Relaxed surfaces of Pd5SnP (P4/mmm)

Miller indices refer to the conventional cell with roughly a = 4.0 Å, c = 7.0 Å. A slab's termination, or an adsorbate's site, needn't be the most stable one. Unless it was free, the lattice is the bulk crystal's, which may come from another functional.

A (112) slab with C added as an adsorbate (1 C, 4 P, 20 Pd and 4 Sn atoms), relaxed in RPBE with the first 14 atoms held:
29
Lattice="5.686 0 0 0 9.0927 0 0 0 21.3828" pbc="T T F"
Pd 1.432 2.997 5.978
Pd 4.254 2.997 5.978
Pd 0 5.54 6.133
Sn 2.843 5.518 6.073
P 2.843 1.014 6.172
Pd 1.448 8.1 6.367
Pd 4.238 8.1 6.367
Pd 1.425 1.191 8.133
Pd 4.261 1.191 8.133
Sn 0 3.778 8.261
P 0 8.306 8.287
Pd 2.843 3.722 8.401
Pd 1.437 6.308 8.552
Pd 4.249 6.308 8.552
Pd 1.343 8.504 10.327
Pd 4.213 8.552 10.303
Pd 5.638 2.025 10.498
P 2.837 6.545 10.537
Sn 2.801 1.952 10.603
Pd 1.384 4.525 10.749
Pd 4.231 4.552 10.824
Pd 1.391 6.652 12.51
Pd 4.225 6.846 12.538
C 0.776 4.659 12.74
Pd 2.698 0.134 12.75
Sn 5.646 0.124 12.797
Pd 1.372 2.704 12.915
Pd 4.198 2.463 12.988
P 4.82 4.693 13.284

A (112) slab with C added as an adsorbate (1 C, 4 P, 20 Pd and 4 Sn atoms), relaxed in RPBE with the first 14 atoms held:
29
Lattice="5.686 0 0 0 9.0927 0 0 0 21.3828" pbc="T T F"
Pd 1.432 2.997 5.978
Pd 4.254 2.997 5.978
Pd 0 5.54 6.133
Sn 2.843 5.518 6.073
P 2.843 1.014 6.172
Pd 1.448 8.1 6.367
Pd 4.238 8.1 6.367
Pd 1.425 1.191 8.133
Pd 4.261 1.191 8.133
Sn 0 3.778 8.261
P 0 8.306 8.287
Pd 2.843 3.722 8.401
Pd 1.437 6.308 8.552
Pd 4.249 6.308 8.552
Pd 1.425 8.528 10.328
Pd 4.261 8.528 10.328
Sn 2.843 1.942 10.508
Pd 0 2.003 10.555
P 2.843 6.496 10.575
Pd 1.417 4.513 10.795
Pd 4.269 4.513 10.795
Pd 1.412 6.726 12.531
Pd 4.274 6.726 12.531
Sn 0 0.032 12.742
P 0 4.775 12.753
Pd 2.843 0.236 12.971
Pd 1.389 2.698 13.022
Pd 4.297 2.698 13.022
C 2.843 1.916 13.972

A (112) slab with C added as an adsorbate (1 C, 4 P, 20 Pd and 4 Sn atoms), relaxed in RPBE with the first 14 atoms held:
29
Lattice="5.686 0 0 0 9.0927 0 0 0 21.3828" pbc="T T F"
Pd 1.432 2.997 5.978
Pd 4.254 2.997 5.978
Pd 0 5.54 6.133
Sn 2.843 5.518 6.073
P 2.843 1.014 6.172
Pd 1.448 8.1 6.367
Pd 4.238 8.1 6.367
Pd 1.425 1.191 8.133
Pd 4.261 1.191 8.133
Sn 0 3.778 8.261
P 0 8.306 8.287
Pd 2.843 3.722 8.401
Pd 1.437 6.308 8.552
Pd 4.249 6.308 8.552
Pd 1.416 8.532 10.271
Pd 4.27 8.532 10.271
Pd 0 2.018 10.502
P 2.843 6.5 10.537
Sn 2.843 1.966 10.598
Pd 1.425 4.507 10.841
Pd 4.261 4.507 10.841
Pd 1.428 6.819 12.502
Pd 4.258 6.819 12.502
Sn 0 0.094 12.736
Pd 2.843 0.127 12.683
P 0 5.022 12.724
Pd 1.422 2.481 13.031
Pd 4.264 2.481 13.031
C 0 3.655 13.772

A (112) slab (4 P, 20 Pd and 4 Sn atoms), relaxed in RPBE with the first 14 atoms held:
28
Lattice="5.686 0 0 0 9.0927 0 0 0 21.3828" pbc="T T F"
Pd 1.432 2.997 5.978
Pd 4.254 2.997 5.978
Pd 0 5.54 6.133
Sn 2.843 5.518 6.073
P 2.843 1.014 6.172
Pd 1.448 8.1 6.367
Pd 4.238 8.1 6.367
Pd 1.425 1.191 8.133
Pd 4.261 1.191 8.133
Sn 0 3.778 8.261
P 0 8.306 8.287
Pd 2.843 3.722 8.401
Pd 1.437 6.308 8.552
Pd 4.249 6.308 8.552
Pd 1.382 8.527 10.329
Pd 4.256 8.528 10.327
Pd 5.667 2.023 10.482
Sn 2.824 1.965 10.62
P 2.825 6.53 10.594
Pd 1.399 4.547 10.745
Pd 4.25 4.553 10.75
Pd 1.368 6.734 12.509
Pd 4.264 6.738 12.516
Pd 2.809 0.203 12.745
P 5.662 4.732 12.71
Sn 5.653 0.22 12.801
Pd 1.38 2.747 12.905
Pd 4.246 2.745 12.903

A (112) slab with CH3 added as an adsorbate (1 C, 3 H, 4 P, 20 Pd and 4 Sn atoms), relaxed in RPBE with the first 14 atoms held:
32
Lattice="5.686 0 0 0 9.0927 0 0 0 21.3828" pbc="T T F"
Pd 1.432 2.997 5.978
Pd 4.254 2.997 5.978
Pd 0 5.54 6.133
Sn 2.843 5.518 6.073
P 2.843 1.014 6.172
Pd 1.448 8.1 6.367
Pd 4.238 8.1 6.367
Pd 1.425 1.191 8.133
Pd 4.261 1.191 8.133
Sn 0 3.778 8.261
P 0 8.306 8.287
Pd 2.843 3.722 8.401
Pd 1.437 6.308 8.552
Pd 4.249 6.308 8.552
Pd 1.421 8.529 10.315
Pd 4.28 8.526 10.318
Pd 0.029 2.019 10.514
Sn 2.851 1.976 10.62
P 2.841 6.518 10.587
Pd 4.28 4.55 10.743
Pd 1.427 4.515 10.768
Pd 1.395 6.732 12.494
Pd 4.29 6.728 12.506
Sn 0.013 0.186 12.744
Pd 2.855 0.204 12.735
P 0.015 4.723 12.706
Pd 4.281 2.751 12.898
Pd 1.43 2.713 13.054
C 2.048 2.625 15.091
H 2.613 3.54 15.304
H 2.612 1.739 15.398
H 1.076 2.644 15.604

A (112) slab with CH3 added as an adsorbate (1 C, 3 H, 4 P, 20 Pd and 4 Sn atoms), relaxed in RPBE with the first 14 atoms held:
32
Lattice="5.686 0 0 0 9.0927 0 0 0 21.3828" pbc="T T F"
Pd 1.432 2.997 5.978
Pd 4.254 2.997 5.978
Pd 0 5.54 6.133
Sn 2.843 5.518 6.073
P 2.843 1.014 6.172
Pd 1.448 8.1 6.367
Pd 4.238 8.1 6.367
Pd 1.425 1.191 8.133
Pd 4.261 1.191 8.133
Sn 0 3.778 8.261
P 0 8.306 8.287
Pd 2.843 3.722 8.401
Pd 1.437 6.308 8.552
Pd 4.249 6.308 8.552
Pd 1.408 8.522 10.301
Pd 4.264 8.524 10.299
Pd 5.683 2.015 10.469
Sn 2.839 1.96 10.577
P 2.839 6.482 10.564
Pd 1.413 4.536 10.767
Pd 4.277 4.54 10.776
Pd 1.378 6.721 12.487
Pd 4.281 6.73 12.491
Pd 2.828 0.175 12.721
Sn 5.675 0.163 12.755
Pd 1.397 2.691 12.861
Pd 4.269 2.68 12.86
P 5.674 4.722 13.037
C 5.656 4.739 14.962
H 0.869 5.264 15.309
H 4.766 5.289 15.293
H 5.638 3.725 15.384
